Relaxed surfaces of Cu4Ag2BiO8 (C2/m)

Miller indices refer to the conventional cell with roughly a = 12.0 Å, b = 6.4 Å, c = 6.6 Å, beta = 124.2°. A slab's termination, or an adsorbate's site, needn't be the most stable one. Unless it was free, the lattice is the bulk crystal's, which may come from another functional.

A (001) slab (4 Ag, 2 Bi, 8 Cu and 16 O atoms, net moment 0.1 μB), relaxed in r2SCAN with the first 14 atoms held:
30
Lattice="6.3237 0 0 3.1618 6.091 0 0 0 24.5151" pbc="T T F"
O 6.324 1.73 10.316
Cu 0 0 10.985
Ag 1.581 3.045 10.985
Ag 4.743 3.045 10.985
O 3.162 4.361 11.654
O 6.324 0.617 12.861
O 4.929 2.89 13.389
O 7.718 2.89 13.389
Cu 1.581 1.082 13.801
Cu 4.743 1.082 13.801
Bi 3.162 4.128 13.801
Cu 6.324 4.128 13.801
O 4.929 5.365 14.213
O 7.718 5.365 14.213
O 6.324 4.326 7.699
O 1.855 0.579 8.048
O 4.468 0.579 8.048
Bi 6.324 1.915 8.082
Cu 3.162 1.789 8.373
Cu 4.767 4.895 8.414
Cu 7.881 4.895 8.414
O 1.869 3.081 8.763
O 4.455 3.081 8.763
O 3.162 5.439 9.174
O 3.162 1.58 14.632
O 3.162 3.888 16.089
Cu 3.162 2.023 16.46
Ag 4.767 5.243 16.72
Ag 7.881 5.243 16.72
O 3.162 0.449 17.313

A (001) slab (4 Ag, 2 Bi, 8 Cu and 16 O atoms, net moment 0.1 μB), relaxed in r2SCAN with the first 15 atoms held:
30
Lattice="6.3237 0 0 3.1618 6.091 0 0 0 24.5151" pbc="T T F"
O 6.324 4.326 6.449
O 1.855 0.579 6.798
O 4.468 0.579 6.798
Bi 6.324 1.915 6.832
Cu 3.162 1.789 7.123
Cu 4.767 4.895 7.164
Cu 7.881 4.895 7.164
O 1.869 3.081 7.513
O 4.455 3.081 7.513
O 3.162 5.439 7.924
O 6.324 1.73 9.066
Cu 0 0 9.735
Ag 1.581 3.045 9.735
Ag 4.743 3.045 9.735
O 3.162 4.361 10.404
O 6.324 0.627 11.536
O 4.976 2.911 12.011
O 7.672 2.911 12.011
Cu 1.563 1.092 12.438
Cu 4.761 1.092 12.438
Cu 6.324 4.177 12.482
Bi 3.162 4.079 12.6
O 4.909 5.383 12.926
O 7.738 5.383 12.926
O 3.162 1.635 13.264
O 3.162 3.834 14.861
Cu 3.162 1.952 15.136
Ag 4.767 5.187 15.459
Ag 7.881 5.187 15.459
O 3.162 0.397 16.007

A (001) slab with O added as an adsorbate (4 Ag, 2 Bi, 8 Cu and 17 O atoms), relaxed in r2SCAN with the first 15 atoms held:
31
Lattice="6.3237 0 0 3.1618 6.091 0 0 0 24.5151" pbc="T T F"
O 3.162 0.449 5.952
Ag 4.767 5.243 6.545
Ag 7.881 5.243 6.545
Cu 3.162 2.023 6.805
O 3.162 3.888 7.176
O 3.162 1.58 8.633
O 4.929 5.365 9.052
O 7.718 5.365 9.052
Cu 1.581 1.082 9.464
Cu 4.743 1.082 9.464
Bi 3.162 4.128 9.464
Cu 6.324 4.128 9.464
O 4.929 2.89 9.876
O 7.718 2.89 9.876
O 6.324 0.617 10.404
O 3.165 4.361 11.6
Ag 4.757 3.065 12.29
Ag 7.901 3.061 12.284
Cu 3.166 6.088 12.258
O 6.332 1.721 12.93
O 3.172 5.499 14.13
O 1.772 3.19 14.627
O 4.585 3.182 14.637
Bi 6.338 1.825 15.071
Cu 3.177 1.952 15.14
Cu 4.721 4.998 15.098
Cu 7.959 4.997 15.097
O 1.773 0.71 15.583
O 4.581 0.703 15.588
O 6.35 4.555 16.101
O 6.353 3.341 16.74

A (001) slab with O added as an adsorbate (4 Ag, 2 Bi, 8 Cu and 17 O atoms, net moment 0.2 μB), relaxed in r2SCAN with the first 15 atoms held:
31
Lattice="6.3237 0 0 3.1618 6.091 0 0 0 24.5151" pbc="T T F"
O 6.324 4.326 6.449
O 1.855 0.579 6.798
O 4.468 0.579 6.798
Bi 6.324 1.915 6.832
Cu 3.162 1.789 7.123
Cu 4.767 4.895 7.164
Cu 7.881 4.895 7.164
O 1.869 3.081 7.513
O 4.455 3.081 7.513
O 3.162 5.439 7.924
O 6.324 1.73 9.066
Cu 0 0 9.735
Ag 1.581 3.045 9.735
Ag 4.743 3.045 9.735
O 3.162 4.361 10.404
O 6.324 0.605 11.564
O 4.972 2.913 12.031
O 7.675 2.913 12.031
Cu 1.562 1.091 12.47
Cu 4.762 1.091 12.47
Cu 6.324 4.176 12.537
Bi 3.162 4.119 12.576
O 4.916 5.389 13.01
O 7.732 5.389 13.01
O 3.162 1.614 13.297
O 3.162 3.787 14.841
Cu 3.162 1.941 15.126
Ag 4.644 5.136 15.551
Ag 8.003 5.136 15.551
O 3.162 0.256 16.072
O 3.162 1.436 16.904

A (001) slab (4 Ag, 2 Bi, 8 Cu and 16 O atoms, net moment 0.1 μB), relaxed in r2SCAN with the first 15 atoms held:
30
Lattice="6.3237 0 0 3.1618 6.091 0 0 0 24.5151" pbc="T T F"
O 3.162 0.449 5.952
Ag 4.767 5.243 6.545
Ag 7.881 5.243 6.545
Cu 3.162 2.023 6.805
O 3.162 3.888 7.176
O 3.162 1.58 8.633
O 4.929 5.365 9.052
O 7.718 5.365 9.052
Cu 1.581 1.082 9.464
Cu 4.743 1.082 9.464
Bi 3.162 4.128 9.464
Cu 6.324 4.128 9.464
O 4.929 2.89 9.876
O 7.718 2.89 9.876
O 6.324 0.617 10.404
O 3.163 4.342 11.596
Ag 1.559 2.976 12.205
Ag 4.775 2.984 12.204
Cu 3.161 6.082 12.257
O 6.325 1.706 12.986
O 3.162 5.419 14.059
O 1.862 3.07 14.438
O 4.463 3.07 14.437
Cu 3.163 1.785 14.829
Cu 4.767 4.885 14.803
Cu 7.881 4.885 14.803
O 1.857 0.574 15.167
O 4.467 0.573 15.166
Bi 6.324 1.916 15.187
O 6.324 4.32 15.521

A (001) slab with O2H added as an adsorbate (4 Ag, 2 Bi, 8 Cu, 1 H and 18 O atoms, net moment 1 μB), relaxed in r2SCAN with the first 15 atoms held:
33
Lattice="6.3237 0 0 3.1618 6.091 0 0 0 24.5151" pbc="T T F"
O 6.324 4.326 6.449
O 1.855 0.579 6.798
O 4.468 0.579 6.798
Bi 6.324 1.915 6.832
Cu 3.162 1.789 7.123
Cu 4.767 4.895 7.164
Cu 7.881 4.895 7.164
O 1.869 3.081 7.513
O 4.455 3.081 7.513
O 3.162 5.439 7.924
O 6.324 1.73 9.066
Cu 0 0 9.735
Ag 1.581 3.045 9.735
Ag 4.743 3.045 9.735
O 3.162 4.361 10.404
O 6.316 0.589 11.59
O 4.91 2.875 12.059
O 7.713 2.867 12.056
Cu 1.568 1.061 12.522
Cu 4.729 1.058 12.522
Bi 3.152 4.133 12.546
Cu 6.313 4.107 12.521
O 4.915 5.343 12.975
O 7.711 5.333 12.987
O 3.143 1.534 13.459
O 3.146 3.863 14.76
Cu 3.141 2.081 15.276
Ag 7.89 5.143 15.439
Ag 4.72 5.136 15.451
O 3.141 0.343 16.085
H 3.146 0.584 17.042
O 3.166 2.806 17.101
O 3.17 1.965 18.073

A (001) slab with O2H added as an adsorbate (4 Ag, 2 Bi, 8 Cu, 1 H and 18 O atoms, net moment 0.9 μB), relaxed in r2SCAN with the first 15 atoms held:
33
Lattice="6.3237 0 0 3.1618 6.091 0 0 0 24.5151" pbc="T T F"
O 3.162 0.449 5.952
Ag 4.767 5.243 6.545
Ag 7.881 5.243 6.545
Cu 3.162 2.023 6.805
O 3.162 3.888 7.176
O 3.162 1.58 8.633
O 4.929 5.365 9.052
O 7.718 5.365 9.052
Cu 1.581 1.082 9.464
Cu 4.743 1.082 9.464
Bi 3.162 4.128 9.464
Cu 6.324 4.128 9.464
O 4.929 2.89 9.876
O 7.718 2.89 9.876
O 6.324 0.617 10.404
O 3.17 4.349 11.598
Cu 0.003 0 12.259
Ag 1.586 3.024 12.273
Ag 4.767 3.023 12.251
O 6.331 1.725 12.956
O 3.157 5.422 14.072
O 1.83 3.133 14.612
O 4.492 3.133 14.565
Cu 4.738 4.953 14.915
Cu 7.902 4.96 14.923
Cu 3.163 1.864 15.006
Bi 6.321 1.957 15.149
O 1.78 0.658 15.328
O 4.548 0.665 15.339
O 6.317 4.44 15.655
O 6.142 2.13 17.311
H 6.703 3.893 17.47
O 7.073 3.042 17.791
